Relaxed crystal structures

PmMg2Ir (Cmcm), relaxed in r2SCAN:
{"group": "Cmcm", "cell": {"a": 4.179, "b": 10.16, "c": 8.352}, "sites": [["Pm", "4c", 0, 0.061, 0.25], ["Mg", "8f", 0, 0.3417, 0.0577], ["Ir", "4c", 0, 0.7649, 0.25]]}

Sc3Ir2Ge3 (Cmcm), relaxed in r2SCAN:
{"group": "Cmcm", "cell": {"a": 4.179, "b": 9.957, "c": 13.637}, "sites": [["Sc", "4c", 0, 0.1503, 0.25], ["Sc", "8f", 0, 0.4189, 0.1111], ["Ir", "8f", 0, 0.2973, 0.6043], ["Ge", "4c", 0, 0.856, 0.25], ["Ge", "8f", 0, 0.1207, 0.0353]]}

La2NiIr2 (Immm), relaxed in r2SCAN:
{"group": "Immm", "cell": {"a": 4.28, "b": 5.672, "c": 8.653}, "sites": [["La", "4i", 0, 0, 0.3047], ["Ni", "2b", 0, 0.5, 0.5], ["Ir", "4g", 0, 0.242, 0]]}

La2NiIr2 (Cmce), relaxed in r2SCAN:
{"group": "Cmce", "cell": {"a": 5.709, "b": 9.685, "c": 7.558}, "sites": [["La", "8f", 0, 0.1584, 0.4023], ["Ni", "4a", 0, 0, 0], ["Ir", "8e", 0.25, 0.4053, 0.25]]}
